Relaxed structures: Pm-3n V3Sn(111) on Pnma TaVO5(010)

2 cells of V3Sn(111) on 1 of TaVO5(010), with [10-1] along [001]; the film is strained by −0.2% and −1.5% in the plane and +1.3% along its normal. The learned potential PET-MAD placed the film on the substrate, for up to three pairs of terminations. DFT then relaxed up to 6 Å on each side of the interface, with the rest of the substrate held and the rest of the film rigid, and the same atoms of each slab alone.

The interface (70 O, 18 Sn, 14 Ta and 68 V atoms), relaxed in r2SCAN+rVV10:
170
Lattice="6.9512 0 0 0 11.8862 0 0 0 46.08" pbc="T T F"
O 3.221 6.556 7.076
O 4.533 10.276 7.4
O 5.652 4.467 7.471
O 2.182 11.522 8.099
O 0.464 2.473 8.245
O 1.055 5.395 8.391
V 6.739 4.215 8.566
Ta 2.486 6.732 8.626
V 3.51 10.287 8.59
O 2.828 8.712 8.789
Ta 1.218 0.955 8.995
O 3.629 5.9 9.902
O 6.914 0.136 10.019
O 4.407 10.778 10.05
O 2.548 1.634 10.054
O 5.956 4.428 10.126
O 0.973 7.409 10.069
O 6.76 9.559 11.318
Ta 4.676 5.321 11.377
V 0.186 7.838 11.434
Ta 5.763 11.169 11.421
O 5.639 6.988 11.477
O 4.861 1.135 11.579
V 3.408 1.961 11.571
O 3.602 3.614 11.578
O 0 0 12.791
O 2.395 1.449 12.798
O 5.871 4.494 12.784
O 3.476 5.943 12.791
O 1.08 7.392 12.798
O 4.556 10.437 12.784
Ta 1.099 0.694 14.176
O 0.178 2.422 14.176
V 6.756 4.106 14.176
O 1.269 4.99 14.176
Ta 2.377 6.637 14.176
O 3.298 8.366 14.176
V 3.67 10.049 14.176
O 2.207 10.933 14.176
O 0 0 15.561
O 2.395 1.449 15.554
O 5.871 4.494 15.568
O 3.476 5.943 15.561
O 1.08 7.392 15.554
O 4.556 10.437 15.568
O 4.744 0.953 16.946
V 3.281 1.837 16.946
O 3.654 3.521 16.946
Ta 4.574 5.25 16.946
O 5.682 6.896 16.946
V 0.195 7.781 16.946
O 6.773 9.464 16.946
Ta 5.852 11.193 16.946
O 0 0 18.33
O 2.395 1.449 18.337
O 5.871 4.494 18.323
O 3.476 5.943 18.33
O 1.08 7.392 18.337
O 4.556 10.437 18.323
Ta 1.099 0.694 19.715
O 0.178 2.422 19.715
V 6.756 4.106 19.715
O 1.269 4.99 19.715
Ta 2.377 6.637 19.715
O 3.298 8.366 19.715
V 3.67 10.049 19.715
O 2.207 10.933 19.715
O 2.576 1.496 20.909
O 3.57 5.799 20.878
O 4.586 10.501 21.126
O 6.076 4.572 21.211
O 1.223 7.398 21.207
O 0.066 0.162 21.323
O 5.517 7.181 21.963
V 3.355 2.009 22.309
O 3.912 3.623 22.332
Ta 4.699 5.38 22.347
V 0.043 7.903 22.306
O 6.873 9.6 22.403
Ta 5.704 11.179 22.538
O 4.664 0.952 22.722
O 3.291 6.366 23.286
O 2.113 2.116 23.481
O 0.433 7.325 23.9
O 4.442 10.332 23.863
O 5.673 5.041 24.066
O 6.595 11.53 24.431
Ta 0.829 1.135 24.523
Ta 2.148 6.847 24.611
O 6.629 2.653 24.924
O 2.505 8.792 25.025
O 2.414 11.84 24.962
O 1.652 4.996 25.138
V 6.832 4.472 25.271
V 3.414 10.377 25.282
O 3.81 6.734 25.774
O 4.777 10.752 26.541
V 6.597 11.356 26.498
O 6.626 5.718 26.649
V 1.924 0.644 26.737
V 6.411 2.184 26.786
V 2.916 5.269 26.791
V 5.248 7.046 26.876
V 2.784 8.153 26.859
Sn 3.733 2.698 27.224
Sn 0.242 8.822 27.328
V 4.513 9.332 27.839
V 1.093 6.191 27.933
V 4.676 0.232 27.982
V 5.461 4.796 27.956
V 1.122 3.176 28.113
V 1.965 10.713 28.146
Sn 0.225 0.737 28.895
Sn 3.68 6.734 28.973
V 2.818 4.184 29.426
V 2.87 1.279 29.475
V 5.417 2.746 29.455
V 6.31 7.313 29.533
V 1.903 8.754 29.528
V 6.328 10.148 29.574
Sn 0.204 4.77 30.174
Sn 3.743 10.691 30.204
V 1.108 2.297 30.932
V 5.439 0.797 30.956
V 4.586 5.218 30.978
V 1.931 6.721 30.99
V 4.611 8.235 30.995
V 1.135 11.163 30.959
Sn 3.707 2.756 31.637
Sn 0.239 8.707 31.695
V 2.844 0.26 32.377
V 6.32 3.277 32.371
V 1.946 4.742 32.374
V 6.32 6.203 32.377
V 2.844 9.22 32.371
V 5.422 10.685 32.374
Sn 0.237 0.779 33.092
Sn 3.713 6.722 33.092
V 4.614 1.239 33.738
V 1.943 2.751 33.742
V 4.607 4.277 33.75
V 1.139 7.182 33.738
V 5.418 8.694 33.742
V 1.132 10.22 33.75
Sn 0.238 4.733 34.545
Sn 3.713 10.676 34.545
V 1.917 0.737 35.26
V 6.357 2.223 35.265
V 2.836 5.294 35.254
V 5.393 6.68 35.26
V 2.882 8.166 35.265
V 6.312 11.238 35.254
Sn 3.708 2.752 35.74
Sn 0.232 8.695 35.74
V 4.507 0.333 36.709
V 1.207 3.29 36.705
V 5.453 4.63 36.715
V 1.031 6.276 36.709
V 4.682 9.233 36.705
V 1.978 10.573 36.715
Sn 0.24 0.766 37.506
Sn 3.716 6.709 37.506
V 2.908 1.362 37.904
V 5.331 2.765 37.891
V 2.879 4.121 37.908
V 6.384 7.305 37.904
V 1.855 8.708 37.891
V 6.355 10.064 37.908
Sn 0.256 4.737 38.92
Sn 3.731 10.681 38.92

The strained slab of Pm-3n V3Sn(111) alone (18 Sn and 54 V atoms), relaxed in r2SCAN+rVV10:
72
Lattice="6.9512 0 0 0 11.8862 0 0 0 25.6" pbc="T T F"
V 1.72 0.91 6.746
V 6.326 2 6.735
V 3.064 5.392 6.731
V 5.198 6.852 6.75
V 2.852 7.946 6.737
V 6.54 11.335 6.73
Sn 3.717 2.752 7.007
Sn 0.243 8.695 7.007
V 4.704 0.236 7.937
V 1.04 3.186 7.927
V 5.408 4.863 7.947
V 1.229 6.18 7.937
V 4.515 9.129 7.927
V 1.934 10.806 7.947
Sn 0.224 0.788 8.935
Sn 3.699 6.732 8.937
V 2.859 1.282 9.268
V 5.392 2.781 9.284
V 2.818 4.192 9.28
V 6.336 7.226 9.267
V 1.917 8.725 9.285
V 6.294 10.135 9.28
Sn 0.23 4.731 10.075
Sn 3.706 10.674 10.076
V 5.396 0.767 10.877
V 1.13 2.301 10.889
V 4.614 5.183 10.862
V 1.92 6.711 10.877
V 4.606 8.245 10.89
V 1.139 11.126 10.861
Sn 3.704 2.743 11.505
Sn 0.228 8.686 11.505
V 2.837 0.236 12.246
V 6.313 3.253 12.24
V 1.94 4.718 12.243
V 6.313 6.179 12.246
V 2.838 9.196 12.24
V 5.415 10.661 12.243
Sn 0.231 0.755 12.962
Sn 3.706 6.698 12.962
V 4.608 1.215 13.607
V 1.936 2.727 13.612
V 4.6 4.253 13.619
V 1.132 7.158 13.607
V 5.411 8.67 13.612
V 1.125 10.197 13.619
Sn 0.231 4.709 14.414
Sn 3.707 10.652 14.414
V 1.911 0.713 15.129
V 6.35 2.2 15.134
V 2.83 5.271 15.123
V 5.386 6.656 15.129
V 2.875 8.143 15.134
V 6.305 11.214 15.123
Sn 3.701 2.728 15.609
Sn 0.226 8.671 15.609
V 4.5 0.309 16.578
V 1.2 3.266 16.575
V 5.447 4.606 16.584
V 1.025 6.252 16.578
V 4.676 9.209 16.575
V 1.971 10.55 16.584
Sn 0.234 0.742 17.375
Sn 3.709 6.685 17.375
V 2.902 1.338 17.773
V 5.324 2.741 17.76
V 2.872 4.097 17.777
V 6.377 7.282 17.773
V 1.848 8.684 17.76
V 6.348 10.04 17.777
Sn 0.249 4.713 18.789
Sn 3.725 10.657 18.789

The interface (70 O, 18 Sn, 14 Ta and 68 V atoms), relaxed in r2SCAN+rVV10:
170
Lattice="6.9512 0 0 0 11.8862 0 0 0 46.08" pbc="T T F"
O 3.221 6.556 7.132
O 5.652 4.467 7.526
O 4.533 10.276 7.456
O 2.182 11.522 8.155
O 0.464 2.473 8.301
O 1.055 5.395 8.447
V 6.739 4.215 8.622
V 3.51 10.287 8.645
Ta 2.486 6.732 8.681
O 2.828 8.712 8.845
Ta 1.218 0.955 9.051
O 3.629 5.9 9.958
O 6.914 0.136 10.075
O 2.548 1.634 10.11
O 0.973 7.409 10.124
O 4.407 10.778 10.106
O 5.956 4.428 10.182
Ta 4.676 5.321 11.433
O 6.76 9.559 11.374
O 5.639 6.988 11.533
V 0.186 7.838 11.49
Ta 5.763 11.169 11.477
O 4.861 1.135 11.635
V 3.408 1.961 11.627
O 3.602 3.614 11.634
O 0 0 12.847
O 5.871 4.494 12.84
O 3.476 5.943 12.847
O 4.556 10.437 12.84
O 2.395 1.449 12.854
O 1.08 7.392 12.854
Ta 1.099 0.694 14.232
O 0.178 2.422 14.232
V 6.756 4.106 14.232
O 1.269 4.99 14.232
Ta 2.377 6.637 14.232
O 3.298 8.366 14.232
V 3.67 10.049 14.232
O 2.207 10.933 14.232
O 0 0 15.616
O 2.395 1.449 15.61
O 5.871 4.494 15.623
O 3.476 5.943 15.616
O 1.08 7.392 15.61
O 4.556 10.437 15.623
O 4.744 0.953 17.001
V 3.281 1.837 17.001
O 3.654 3.521 17.001
Ta 4.574 5.25 17.001
O 5.682 6.896 17.001
V 0.195 7.781 17.001
O 6.773 9.464 17.001
Ta 5.852 11.193 17.001
O 0 0 18.386
O 2.395 1.449 18.393
O 5.871 4.494 18.379
O 3.476 5.943 18.386
O 1.08 7.392 18.393
O 4.556 10.437 18.379
Ta 1.099 0.694 19.771
O 0.178 2.422 19.771
V 6.756 4.106 19.771
O 1.269 4.99 19.771
Ta 2.377 6.637 19.771
O 3.298 8.366 19.771
V 3.67 10.049 19.771
O 2.207 10.933 19.771
O 5.817 4.514 21.124
O 1.071 7.507 21.089
O 4.588 10.475 21.149
O 2.385 1.473 21.169
O 0.001 0.06 21.26
O 3.445 6.015 21.253
Ta 4.648 5.26 22.508
V 0.232 7.85 22.504
Ta 5.755 11.205 22.512
V 3.248 1.913 22.554
O 3.658 3.584 22.588
O 5.8 6.872 22.576
O 6.702 9.502 22.633
O 4.675 0.971 22.687
O 6.116 4.367 23.748
O 4.186 10.41 23.782
O 1.284 7.446 23.857
O 2.212 1.665 23.975
O 3.758 5.997 24.085
O 6.767 11.767 24.142
Ta 1.008 0.822 25.156
Ta 2.429 6.694 25.165
V 6.799 4.202 25.275
V 3.711 10.193 25.372
O 1.429 5.053 25.469
O 6.892 2.37 25.777
O 3.199 8.479 25.764
O 2.3 11.357 25.83
O 5.868 5.215 26.223
O 5.145 10.566 26.214
O 3.535 6.118 26.819
Sn 3.676 2.256 27.143
Sn 0.18 8.1 27.136
V 6.681 1.579 27.641
V 6.091 11.01 27.738
V 1.723 11.859 27.73
V 5.189 5.919 27.826
V 2.956 7.726 27.785
V 2.61 4.85 27.924
Sn 0.141 4.131 28.667
Sn 3.627 10.148 28.691
V 4.616 0.778 29.235
V 1.933 2.124 29.239
V 5.401 8.068 29.224
V 0.953 9.662 29.232
V 4.405 3.796 29.265
V 1.081 6.686 29.288
Sn 0.184 0.237 30.022
Sn 3.614 6.233 30.073
V 6.224 2.674 30.74
V 1.928 4.189 30.693
V 6.202 5.713 30.688
V 2.705 8.673 30.747
V 5.407 10.153 30.709
V 2.76 11.673 30.698
Sn 3.646 2.229 31.39
Sn 0.144 8.171 31.395
V 5.389 0.263 32.121
V 1.056 1.746 32.108
V 4.513 4.702 32.137
V 1.885 6.216 32.144
V 4.525 7.699 32.131
V 1.039 10.638 32.125
Sn 0.168 4.228 32.838
Sn 3.643 10.171 32.838
V 2.775 0.784 33.559
V 5.353 2.245 33.555
V 2.775 3.711 33.552
V 6.25 6.727 33.559
V 1.877 8.188 33.555
V 6.251 9.654 33.552
Sn 0.168 0.265 34.274
Sn 3.644 6.208 34.274
V 1.065 2.694 34.905
V 5.332 4.243 34.894
V 1.084 5.759 34.89
V 4.541 8.637 34.905
V 1.857 10.186 34.894
V 4.559 11.702 34.89
Sn 3.645 2.254 35.724
Sn 0.169 8.197 35.724
V 1.824 0.338 36.481
V 6.228 1.658 36.482
V 2.852 4.769 36.488
V 5.3 6.281 36.481
V 2.753 7.601 36.482
V 6.328 10.712 36.488
Sn 0.164 4.24 36.838
Sn 3.639 10.184 36.838
V 4.409 0.688 37.906
V 1.881 2.389 37.894
V 4.652 3.696 37.893
V 0.933 6.631 37.906
V 5.357 8.332 37.894
V 1.176 9.639 37.893
Sn 0.174 0.274 38.807
Sn 3.65 6.217 38.807
V 6.196 2.909 38.981
V 1.799 4.119 38.971
V 6.414 5.695 38.984
V 2.72 8.852 38.981
V 5.275 10.062 38.971
V 2.939 11.638 38.984

The strained slab of Pm-3n V3Sn(111) alone (18 Sn and 54 V atoms), relaxed in r2SCAN+rVV10:
72
Lattice="6.9512 0 0 0 11.8862 0 0 0 25.6" pbc="T T F"
Sn 3.641 2.203 6.935
Sn 0.166 8.146 6.936
V 1.703 0.142 7.811
V 6.426 1.587 7.789
V 2.796 4.903 7.794
V 5.178 6.085 7.81
V 2.95 7.527 7.787
V 6.268 10.846 7.796
Sn 0.173 4.191 8.266
Sn 3.646 10.133 8.267
V 4.445 3.785 9.028
V 0.968 9.729 9.029
V 4.628 0.745 9.053
V 1.872 2.1 9.058
V 1.154 6.689 9.053
V 5.347 8.044 9.058
Sn 0.161 0.233 9.998
Sn 3.637 6.175 9.997
V 6.249 2.743 10.481
V 1.874 4.188 10.472
V 6.256 5.684 10.461
V 2.773 8.685 10.483
V 5.35 10.131 10.472
V 2.78 11.627 10.462
Sn 3.651 2.229 11.186
Sn 0.175 8.172 11.186
V 5.345 0.253 11.98
V 1.074 1.773 11.963
V 4.544 4.665 11.992
V 1.87 6.196 11.98
V 4.549 7.716 11.963
V 1.068 10.608 11.992
Sn 0.172 4.221 12.651
Sn 3.647 10.164 12.651
V 2.779 0.777 13.371
V 5.357 2.239 13.368
V 2.779 3.704 13.365
V 6.254 6.72 13.371
V 1.881 8.182 13.368
V 6.255 9.647 13.365
Sn 0.172 0.258 14.086
Sn 3.648 6.201 14.086
V 1.069 2.687 14.717
V 5.336 4.236 14.707
V 1.087 5.752 14.702
V 4.545 8.63 14.717
V 1.86 10.179 14.707
V 4.563 11.695 14.702
Sn 3.649 2.247 15.536
Sn 0.173 8.19 15.536
V 1.828 0.331 16.293
V 6.232 1.651 16.294
V 2.856 4.762 16.301
V 5.304 6.274 16.293
V 2.757 7.594 16.294
V 6.331 10.705 16.301
Sn 0.167 4.234 16.651
Sn 3.643 10.177 16.651
V 4.412 0.681 17.719
V 1.885 2.382 17.706
V 4.655 3.689 17.706
V 0.937 6.624 17.719
V 5.361 8.326 17.706
V 1.18 9.632 17.706
Sn 0.178 0.267 18.62
Sn 3.654 6.21 18.62
V 6.2 2.902 18.794
V 1.803 4.112 18.784
V 6.418 5.688 18.796
V 2.724 8.845 18.794
V 5.279 10.055 18.784
V 2.943 11.631 18.796
